Relaxed structures from a DFT study of SO2 adsorbed on bare anatase TiO2(101)

They can include metastable forms and reference structures, such as a clean host or a free molecule. Learned potentials proposed many of the starting structures, and made any amorphous part.

A slab (O98STi48), relaxed in r2SCAN+rVV10 with the first 36 atoms held:
147
Lattice="11.3252 0 0 0 10.2475 0 0 0 30" pbc="T T F"
O 3.773 1.525 5
O 7.548 1.525 5
O 11.323 1.525 5
O 1.885 6.649 5
O 5.661 6.649 5
O 9.436 6.649 5
O 1.886 3.627 5.66
O 5.661 3.627 5.66
O 9.436 3.627 5.66
O 3.773 8.751 5.66
O 7.548 8.751 5.66
O 11.323 8.751 5.66
Ti 3.774 3.12 5.878
Ti 7.549 3.12 5.878
Ti 11.324 3.12 5.878
Ti 1.886 8.243 5.878
Ti 5.661 8.243 5.878
Ti 9.436 8.243 5.878
Ti 3.773 0.345 6.408
Ti 7.548 0.345 6.408
Ti 11.323 0.345 6.408
O 3.773 5.083 6.402
O 7.548 5.083 6.402
O 11.323 5.083 6.402
Ti 1.885 5.469 6.408
Ti 5.66 5.469 6.408
Ti 9.435 5.469 6.408
O 1.886 10.207 6.402
O 5.661 10.207 6.402
O 9.436 10.207 6.402
O 3.773 2.171 7.378
O 7.549 2.171 7.378
O 11.324 2.171 7.378
O 1.886 7.295 7.378
O 5.661 7.295 7.378
O 9.436 7.295 7.378
O 5.665 5.048 8.447
O 9.431 5.048 8.447
O 1.886 5.052 8.435
O 3.775 10.153 8.469
O 7.548 10.158 8.462
O 11.322 10.153 8.469
Ti 3.782 1.645 9.319
Ti 11.315 1.645 9.319
Ti 7.548 1.665 9.326
Ti 1.886 6.82 9.293
Ti 5.662 6.802 9.318
Ti 9.435 6.802 9.318
O 1.886 2.057 9.36
O 5.662 2.062 9.372
O 9.435 2.062 9.372
O 0 7.204 9.374
O 3.772 7.204 9.374
O 7.548 7.204 9.374
O 3.776 3.566 9.909
O 7.548 3.564 9.933
O 11.321 3.566 9.909
Ti 1.886 3.92 9.947
Ti 5.657 3.948 9.982
Ti 9.44 3.948 9.982
O 1.886 8.687 9.975
O 5.661 8.688 9.974
O 9.436 8.689 9.974
Ti 3.776 9.072 10.05
Ti 7.548 9.082 10.016
Ti 11.321 9.072 10.05
O 1.886 5.741 10.821
O 5.654 5.74 10.836
O 9.443 5.74 10.836
O 3.775 0.613 10.859
O 7.548 0.615 10.855
O 11.322 0.613 10.859
O 1.886 3.525 11.895
O 5.648 3.543 11.944
O 9.449 3.543 11.944
O 0 8.654 12.022
O 3.772 8.654 12.022
O 7.548 8.668 11.995
Ti 1.886 5.402 12.696
Ti 3.788 0.167 12.837
Ti 7.548 0.203 12.838
Ti 11.309 0.167 12.837
Ti 5.664 5.345 12.791
Ti 9.433 5.345 12.791
O 7.549 5.742 12.841
O 1.886 0.57 12.863
O 5.662 0.584 12.873
O 9.434 0.584 12.873
O 0.001 5.741 12.872
O 3.771 5.741 12.872
O 0.001 2.083 13.429
O 3.771 2.083 13.429
O 7.549 2.088 13.427
Ti 1.886 2.443 13.387
Ti 5.657 2.492 13.473
Ti 9.44 2.492 13.473
O 1.886 7.192 13.528
O 5.666 7.207 13.471
O 9.431 7.207 13.471
Ti 7.549 7.614 13.528
Ti 3.785 7.593 13.63
Ti 11.313 7.594 13.63
O 1.885 4.231 14.208
O 5.695 4.25 14.316
O 9.403 4.25 14.316
O 3.774 9.398 14.405
O 7.549 9.383 14.392
O 11.323 9.398 14.405
O 5.65 2.019 15.428
O 9.447 2.019 15.428
O 1.886 2.059 15.469
O 3.877 7.194 15.543
O 7.549 7.152 15.48
O 11.22 7.194 15.544
Ti 1.887 4.068 16.051
O 3.794 4.289 16.236
O 11.303 4.289 16.238
O 7.549 4.285 16.343
Ti 5.654 3.886 16.354
Ti 9.444 3.886 16.354
Ti 3.797 8.946 16.444
Ti 11.3 8.946 16.444
Ti 7.549 8.995 16.444
O 1.886 9.481 16.397
O 5.646 9.383 16.481
O 9.451 9.383 16.481
O 1.886 5.844 16.658
Ti 1.886 1.064 16.918
Ti 5.649 1.12 16.953
Ti 9.448 1.12 16.953
Ti 7.549 6.201 16.981
O 0.025 0.645 17.219
O 3.748 0.645 17.219
O 7.549 0.607 17.153
O 5.664 5.688 17.219
O 9.433 5.688 17.219
Ti 0.006 6.155 17.163
Ti 3.766 6.155 17.164
O 5.649 2.73 17.79
O 9.448 2.73 17.79
O 7.548 7.822 17.843
O 1.886 3.091 17.861
O 0.066 7.83 17.89
O 3.707 7.83 17.89
O 0.663 5.052 18.811
O 3.11 5.052 18.811
S 1.886 4.195 19.096

A slab (O98STi48), relaxed in r2SCAN+rVV10 with the first 36 atoms held:
147
Lattice="11.3252 0 0 0 10.2475 0 0 0 30" pbc="T T F"
O 3.773 1.525 5
O 7.548 1.525 5
O 11.323 1.525 5
O 1.885 6.649 5
O 5.661 6.649 5
O 9.436 6.649 5
O 1.886 3.627 5.66
O 5.661 3.627 5.66
O 9.436 3.627 5.66
O 3.773 8.751 5.66
O 7.548 8.751 5.66
O 11.323 8.751 5.66
Ti 3.774 3.12 5.878
Ti 7.549 3.12 5.878
Ti 11.324 3.12 5.878
Ti 1.886 8.243 5.878
Ti 5.661 8.243 5.878
Ti 9.436 8.243 5.878
Ti 3.773 0.345 6.408
Ti 7.548 0.345 6.408
Ti 11.323 0.345 6.408
O 3.773 5.083 6.402
O 7.548 5.083 6.402
O 11.323 5.083 6.402
Ti 1.885 5.469 6.408
Ti 5.66 5.469 6.408
Ti 9.435 5.469 6.408
O 1.886 10.207 6.402
O 5.661 10.207 6.402
O 9.436 10.207 6.402
O 3.773 2.171 7.378
O 7.549 2.171 7.378
O 11.324 2.171 7.378
O 1.886 7.295 7.378
O 5.661 7.295 7.378
O 9.436 7.295 7.378
O 3.778 10.172 8.447
O 7.544 10.172 8.447
O 11.323 10.176 8.436
O 1.887 5.03 8.47
O 5.661 5.035 8.463
O 9.434 5.03 8.47
Ti 3.774 1.678 9.318
Ti 7.548 1.678 9.318
Ti 11.324 1.696 9.293
Ti 1.895 6.769 9.32
Ti 5.661 6.789 9.326
Ti 9.427 6.769 9.32
O 1.884 2.08 9.374
O 5.661 2.081 9.374
O 9.438 2.08 9.374
O 3.774 7.186 9.372
O 7.548 7.186 9.372
O 11.324 7.181 9.36
O 1.888 8.69 9.91
O 5.661 8.688 9.934
O 9.434 8.69 9.91
Ti 11.324 9.044 9.947
O 3.773 3.565 9.975
O 7.549 3.565 9.975
O 11.323 3.563 9.976
Ti 5.661 3.958 10.016
Ti 3.769 9.072 9.982
Ti 7.552 9.072 9.982
Ti 1.889 3.949 10.05
Ti 9.433 3.949 10.05
O 3.767 0.616 10.837
O 7.555 0.616 10.837
O 11.324 0.618 10.821
O 1.887 5.737 10.86
O 5.661 5.739 10.855
O 9.435 5.737 10.86
O 11.324 8.649 11.896
O 3.761 8.668 11.944
O 7.561 8.668 11.944
O 1.885 3.531 12.023
O 5.661 3.545 11.996
O 9.437 3.531 12.023
Ti 11.324 0.279 12.697
Ti 3.776 0.222 12.792
Ti 7.545 0.222 12.792
O 5.661 0.618 12.842
Ti 1.901 5.291 12.838
Ti 5.661 5.327 12.838
Ti 9.421 5.291 12.838
O 1.883 0.617 12.872
O 9.439 0.617 12.872
O 3.775 5.708 12.874
O 7.547 5.708 12.874
O 11.324 5.694 12.863
O 1.884 7.208 13.429
O 5.661 7.212 13.428
O 9.438 7.208 13.429
Ti 11.324 7.567 13.387
O 3.778 2.084 13.471
O 7.544 2.084 13.471
O 11.324 2.069 13.528
Ti 5.661 2.491 13.528
Ti 3.769 7.616 13.473
Ti 7.552 7.616 13.473
Ti 1.897 2.47 13.631
Ti 9.425 2.47 13.631
O 11.324 9.355 14.208
O 3.807 9.374 14.317
O 7.515 9.374 14.317
O 1.886 4.275 14.406
O 5.661 4.26 14.392
O 9.436 4.275 14.406
O 3.763 7.143 15.429
O 7.559 7.143 15.428
O 5.661 2.028 15.481
O 1.99 2.071 15.544
O 9.332 2.07 15.544
O 11.324 7.183 15.47
Ti 11.324 9.191 16.05
O 1.907 9.413 16.237
O 9.415 9.413 16.237
O 5.661 9.409 16.345
Ti 1.91 3.822 16.445
Ti 9.412 3.822 16.445
Ti 5.661 3.872 16.445
O 11.324 4.357 16.398
Ti 3.766 9.01 16.355
Ti 7.556 9.01 16.355
O 3.758 4.26 16.482
O 7.564 4.26 16.482
O 11.324 0.721 16.658
Ti 11.324 6.187 16.919
Ti 5.661 1.077 16.982
Ti 3.762 6.244 16.954
Ti 7.56 6.244 16.954
O 3.776 0.565 17.219
O 7.546 0.565 17.219
Ti 1.878 1.031 17.163
Ti 9.444 1.031 17.163
O 5.661 5.731 17.154
O 1.86 5.769 17.22
O 9.462 5.769 17.219
O 5.661 2.698 17.844
O 3.762 7.854 17.791
O 7.56 7.854 17.791
O 1.818 2.706 17.891
O 9.504 2.706 17.891
O 11.324 8.213 17.862
O 1.222 10.175 18.812
O 10.1 10.174 18.812
S 11.324 9.318 19.096

A slab (O98STi48), relaxed in r2SCAN+rVV10 with the first 36 atoms held:
147
Lattice="11.3252 0 0 0 10.2475 0 0 0 30" pbc="T T F"
O 3.773 1.525 5
O 7.548 1.525 5
O 11.323 1.525 5
O 1.885 6.649 5
O 5.661 6.649 5
O 9.436 6.649 5
O 1.886 3.627 5.66
O 5.661 3.627 5.66
O 9.436 3.627 5.66
O 3.773 8.751 5.66
O 7.548 8.751 5.66
O 11.323 8.751 5.66
Ti 3.774 3.12 5.878
Ti 7.549 3.12 5.878
Ti 11.324 3.12 5.878
Ti 1.886 8.243 5.878
Ti 5.661 8.243 5.878
Ti 9.436 8.243 5.878
Ti 3.773 0.345 6.408
Ti 7.548 0.345 6.408
Ti 11.323 0.345 6.408
O 3.773 5.083 6.402
O 7.548 5.083 6.402
O 11.323 5.083 6.402
Ti 1.885 5.469 6.408
Ti 5.66 5.469 6.408
Ti 9.435 5.469 6.408
O 1.886 10.207 6.402
O 5.661 10.207 6.402
O 9.436 10.207 6.402
O 3.773 2.171 7.378
O 7.549 2.171 7.378
O 11.324 2.171 7.378
O 1.886 7.295 7.378
O 5.661 7.295 7.378
O 9.436 7.295 7.378
O 5.665 5.048 8.447
O 9.431 5.048 8.447
O 1.885 5.052 8.435
O 3.775 10.153 8.47
O 7.548 10.158 8.463
O 11.322 10.153 8.47
Ti 3.782 1.645 9.319
Ti 11.315 1.645 9.319
Ti 7.548 1.665 9.326
Ti 1.886 6.82 9.293
Ti 5.662 6.803 9.318
Ti 9.435 6.803 9.318
O 1.886 2.058 9.36
O 5.662 2.063 9.372
O 9.435 2.062 9.373
O 0 7.204 9.374
O 3.772 7.204 9.374
O 7.548 7.205 9.374
O 3.775 3.566 9.91
O 7.548 3.564 9.934
O 11.321 3.566 9.91
Ti 1.886 3.921 9.947
Ti 5.657 3.949 9.982
Ti 9.44 3.949 9.982
O 1.886 8.687 9.976
O 5.661 8.689 9.975
O 9.436 8.689 9.975
Ti 3.776 9.073 10.05
Ti 7.548 9.082 10.017
Ti 11.32 9.073 10.05
O 1.886 5.742 10.821
O 5.654 5.74 10.836
O 9.442 5.74 10.836
O 3.775 0.613 10.859
O 7.548 0.616 10.855
O 11.322 0.613 10.859
O 1.885 3.526 11.895
O 5.648 3.545 11.944
O 9.448 3.545 11.944
O -0.001 8.655 12.023
O 3.772 8.655 12.023
O 7.548 8.669 11.996
Ti 1.885 5.403 12.697
Ti 3.788 0.168 12.838
Ti 7.548 0.204 12.838
Ti 11.308 0.168 12.838
Ti 5.663 5.346 12.792
Ti 9.433 5.346 12.792
O 7.548 5.743 12.841
O 1.885 0.571 12.863
O 5.662 0.585 12.874
O 9.434 0.585 12.874
O 0 5.742 12.872
O 3.771 5.742 12.872
O 0 2.085 13.428
O 3.771 2.085 13.428
O 7.548 2.089 13.427
Ti 1.885 2.444 13.388
Ti 5.657 2.493 13.473
Ti 9.44 2.493 13.473
O 1.885 7.193 13.528
O 5.665 7.208 13.471
O 9.431 7.208 13.471
Ti 7.548 7.615 13.528
Ti 3.784 7.595 13.631
Ti 11.312 7.595 13.631
O 1.885 4.232 14.208
O 5.694 4.251 14.316
O 9.402 4.251 14.316
O 3.773 9.399 14.406
O 7.548 9.384 14.392
O 11.323 9.399 14.406
O 5.649 2.02 15.428
O 9.447 2.02 15.428
O 1.885 2.059 15.468
O 3.877 7.194 15.544
O 7.548 7.153 15.481
O 11.219 7.194 15.544
Ti 1.885 4.067 16.051
O 3.794 4.29 16.237
O 11.302 4.29 16.237
O 7.548 4.285 16.344
Ti 5.653 3.887 16.355
Ti 9.443 3.887 16.355
Ti 3.796 8.947 16.445
Ti 11.3 8.947 16.445
Ti 7.548 8.996 16.444
O 1.885 9.481 16.399
O 5.645 9.384 16.482
O 9.451 9.384 16.482
O 1.885 5.845 16.658
Ti 1.885 1.066 16.919
Ti 5.649 1.121 16.953
Ti 9.447 1.121 16.953
Ti 7.548 6.202 16.981
O 0.024 0.646 17.219
O 3.747 0.646 17.219
O 7.548 0.608 17.153
O 5.663 5.689 17.219
O 9.433 5.689 17.219
Ti 0.006 6.155 17.162
Ti 3.765 6.155 17.163
O 5.649 2.731 17.79
O 9.447 2.731 17.79
O 7.548 7.823 17.843
O 1.885 3.087 17.859
O 0.066 7.83 17.891
O 3.705 7.83 17.891
O 0.661 5.048 18.811
O 3.109 5.048 18.811
S 1.885 4.192 19.096

A slab (O98STi48), relaxed in r2SCAN+rVV10 with the first 36 atoms held:
147
Lattice="11.3252 0 0 0 10.2475 0 0 0 30" pbc="T T F"
O 3.773 1.525 5
O 7.548 1.525 5
O 11.323 1.525 5
O 1.885 6.649 5
O 5.661 6.649 5
O 9.436 6.649 5
O 1.886 3.627 5.66
O 5.661 3.627 5.66
O 9.436 3.627 5.66
O 3.773 8.751 5.66
O 7.548 8.751 5.66
O 11.323 8.751 5.66
Ti 3.774 3.12 5.878
Ti 7.549 3.12 5.878
Ti 11.324 3.12 5.878
Ti 1.886 8.243 5.878
Ti 5.661 8.243 5.878
Ti 9.436 8.243 5.878
Ti 3.773 0.345 6.408
Ti 7.548 0.345 6.408
Ti 11.323 0.345 6.408
O 3.773 5.083 6.402
O 7.548 5.083 6.402
O 11.323 5.083 6.402
Ti 1.885 5.469 6.408
Ti 5.66 5.469 6.408
Ti 9.435 5.469 6.408
O 1.886 10.207 6.402
O 5.661 10.207 6.402
O 9.436 10.207 6.402
O 3.773 2.171 7.378
O 7.549 2.171 7.378
O 11.324 2.171 7.378
O 1.886 7.295 7.378
O 5.661 7.295 7.378
O 9.436 7.295 7.378
O 1.886 5.04 8.451
O 5.661 5.039 8.451
O 9.436 5.04 8.451
O 3.774 10.164 8.451
O 7.549 10.164 8.451
O 11.323 10.164 8.451
Ti 3.773 1.669 9.32
Ti 7.549 1.668 9.321
Ti 11.323 1.668 9.321
Ti 1.886 6.792 9.322
Ti 5.662 6.792 9.322
Ti 9.436 6.792 9.322
O 1.886 2.069 9.371
O 5.661 2.069 9.37
O 9.436 2.069 9.371
O 3.774 7.192 9.371
O 7.549 7.192 9.371
O 11.324 7.192 9.371
O 3.773 3.564 9.944
O 7.548 3.564 9.944
O 11.323 3.564 9.944
O 1.886 8.688 9.943
O 5.661 8.688 9.943
O 9.436 8.688 9.943
Ti 1.886 3.95 9.992
Ti 5.661 3.95 9.992
Ti 9.436 3.95 9.992
Ti 3.774 9.073 9.989
Ti 7.549 9.074 9.991
Ti 11.324 9.073 9.991
O 3.774 0.608 10.845
O 7.548 0.608 10.845
O 11.323 0.608 10.845
O 1.886 5.731 10.844
O 5.662 5.731 10.844
O 9.436 5.731 10.845
O 1.886 3.525 11.961
O 5.661 3.524 11.962
O 9.436 3.526 11.961
O 3.773 8.65 11.958
O 7.55 8.65 11.96
O 11.324 8.649 11.96
Ti 3.773 0.188 12.808
Ti 7.548 0.185 12.813
Ti 11.323 0.185 12.811
Ti 1.885 5.307 12.814
Ti 5.663 5.307 12.814
Ti 9.436 5.308 12.815
O 1.886 0.572 12.86
O 5.66 0.571 12.862
O 9.436 0.572 12.861
O 3.774 5.695 12.858
O 7.549 5.694 12.861
O 11.324 5.695 12.86
O 3.773 2.065 13.439
O 7.548 2.065 13.439
O 11.323 2.065 13.437
O 1.886 7.188 13.438
O 5.662 7.189 13.432
O 9.436 7.189 13.436
Ti 1.885 2.466 13.487
Ti 5.661 2.467 13.489
Ti 9.436 2.467 13.488
Ti 3.774 7.585 13.479
Ti 7.549 7.591 13.485
Ti 11.324 7.589 13.486
O 3.77 9.342 14.35
O 7.548 9.344 14.35
O 1.886 4.221 14.352
O 5.661 4.221 14.352
O 9.438 4.221 14.353
O 0 9.344 14.351
O 1.883 1.971 15.434
O 5.661 1.969 15.437
O 9.436 1.971 15.434
O 3.784 7.09 15.426
O 7.548 7.094 15.432
O 11.321 7.092 15.434
Ti 1.884 3.803 16.397
Ti 5.664 3.8 16.398
Ti 9.437 3.803 16.398
O 3.774 4.194 16.388
O 7.549 4.191 16.389
O 11.324 4.192 16.393
Ti 3.775 8.936 16.37
Ti 7.547 8.925 16.394
Ti 11.319 8.928 16.388
O 1.885 9.314 16.391
O 5.66 9.317 16.383
O 9.434 9.318 16.384
Ti 1.883 1.026 16.937
Ti 5.662 1.026 16.942
Ti 9.434 1.026 16.936
Ti 3.776 6.143 16.925
Ti 7.549 6.149 16.935
Ti 0 6.151 16.94
O 1.888 5.651 17.137
O 3.772 0.515 17.152
O 7.547 0.519 17.157
O 11.322 0.519 17.158
O 5.661 5.645 17.153
O 9.436 5.644 17.155
O 1.886 2.627 17.804
O 5.661 2.628 17.807
O 9.435 2.627 17.806
O 3.767 7.758 17.796
O 7.549 7.753 17.802
O 11.317 7.758 17.802
S 2.279 8.32 19.951
O 2.019 6.92 20.162
O 3.362 8.932 20.673

A slab (O98STi48), relaxed in r2SCAN+rVV10 with the first 36 atoms held:
147
Lattice="11.3252 0 0 0 10.2475 0 0 0 30" pbc="T T F"
O 3.773 1.525 5
O 7.548 1.525 5
O 11.323 1.525 5
O 1.885 6.649 5
O 5.661 6.649 5
O 9.436 6.649 5
O 1.886 3.627 5.66
O 5.661 3.627 5.66
O 9.436 3.627 5.66
O 3.773 8.751 5.66
O 7.548 8.751 5.66
O 11.323 8.751 5.66
Ti 3.774 3.12 5.878
Ti 7.549 3.12 5.878
Ti 11.324 3.12 5.878
Ti 1.886 8.243 5.878
Ti 5.661 8.243 5.878
Ti 9.436 8.243 5.878
Ti 3.773 0.345 6.408
Ti 7.548 0.345 6.408
Ti 11.323 0.345 6.408
O 3.773 5.083 6.402
O 7.548 5.083 6.402
O 11.323 5.083 6.402
Ti 1.885 5.469 6.408
Ti 5.66 5.469 6.408
Ti 9.435 5.469 6.408
O 1.886 10.207 6.402
O 5.661 10.207 6.402
O 9.436 10.207 6.402
O 3.773 2.171 7.378
O 7.549 2.171 7.378
O 11.324 2.171 7.378
O 1.886 7.295 7.378
O 5.661 7.295 7.378
O 9.436 7.295 7.378
O 5.665 5.048 8.447
O 9.432 5.048 8.447
O 1.886 5.052 8.435
O 3.775 10.153 8.47
O 7.549 10.158 8.463
O 11.322 10.153 8.47
Ti 3.782 1.645 9.319
Ti 11.315 1.645 9.319
Ti 7.549 1.665 9.326
Ti 1.886 6.82 9.293
Ti 5.662 6.803 9.318
Ti 9.435 6.803 9.318
O 1.886 2.058 9.36
O 5.662 2.063 9.372
O 9.435 2.063 9.373
O 0 7.204 9.374
O 3.772 7.204 9.374
O 7.549 7.205 9.374
O 3.776 3.566 9.91
O 7.549 3.564 9.934
O 11.322 3.566 9.91
Ti 1.886 3.921 9.947
Ti 5.657 3.949 9.982
Ti 9.44 3.949 9.982
O 1.886 8.687 9.976
O 5.661 8.689 9.975
O 9.436 8.689 9.975
Ti 3.777 9.073 10.05
Ti 7.549 9.082 10.017
Ti 11.321 9.073 10.05
O 1.886 5.742 10.821
O 5.655 5.74 10.837
O 9.443 5.74 10.837
O 3.775 0.613 10.86
O 7.549 0.616 10.855
O 11.322 0.613 10.86
O 1.886 3.526 11.896
O 5.649 3.544 11.945
O 9.449 3.544 11.945
O 0 8.655 12.023
O 3.773 8.655 12.023
O 7.549 8.669 11.996
Ti 1.886 5.403 12.697
Ti 3.789 0.168 12.838
Ti 7.549 0.204 12.838
Ti 11.309 0.168 12.838
Ti 5.664 5.346 12.792
Ti 9.433 5.346 12.792
O 7.549 5.743 12.841
O 1.886 0.571 12.863
O 5.663 0.585 12.874
O 9.435 0.585 12.874
O 0.001 5.742 12.872
O 3.771 5.742 12.872
O 0.001 2.084 13.43
O 3.772 2.084 13.43
O 7.549 2.089 13.428
Ti 1.886 2.444 13.389
Ti 5.657 2.493 13.473
Ti 9.44 2.493 13.473
O 1.886 7.193 13.529
O 5.666 7.208 13.472
O 9.432 7.208 13.472
Ti 7.549 7.615 13.529
Ti 3.785 7.595 13.631
Ti 11.313 7.595 13.631
O 1.886 4.232 14.209
O 5.695 4.251 14.317
O 9.403 4.251 14.317
O 3.774 9.399 14.406
O 7.549 9.384 14.393
O 11.323 9.399 14.406
O 5.651 2.02 15.429
O 9.447 2.02 15.429
O 1.886 2.06 15.47
O 3.878 7.195 15.545
O 7.549 7.153 15.482
O 11.22 7.195 15.545
Ti 1.886 4.068 16.052
O 3.795 4.291 16.238
O 11.303 4.29 16.238
O 7.549 4.286 16.345
Ti 5.654 3.887 16.355
Ti 9.444 3.887 16.355
Ti 3.797 8.947 16.445
Ti 11.3 8.947 16.445
Ti 7.549 8.996 16.445
O 1.886 9.482 16.399
O 5.646 9.385 16.483
O 9.452 9.385 16.482
O 1.886 5.845 16.659
Ti 1.886 1.065 16.919
Ti 5.649 1.121 16.954
Ti 9.448 1.121 16.954
Ti 7.549 6.202 16.982
O 0.025 0.647 17.22
O 3.748 0.647 17.22
O 7.549 0.608 17.154
O 5.664 5.689 17.22
O 9.434 5.689 17.22
Ti 0.006 6.156 17.163
Ti 3.766 6.156 17.163
O 5.649 2.731 17.791
O 9.448 2.731 17.791
O 7.549 7.823 17.844
O 1.886 3.09 17.861
O 0.067 7.831 17.891
O 3.706 7.831 17.891
O 0.662 5.052 18.812
O 3.11 5.052 18.812
S 1.886 4.195 19.097
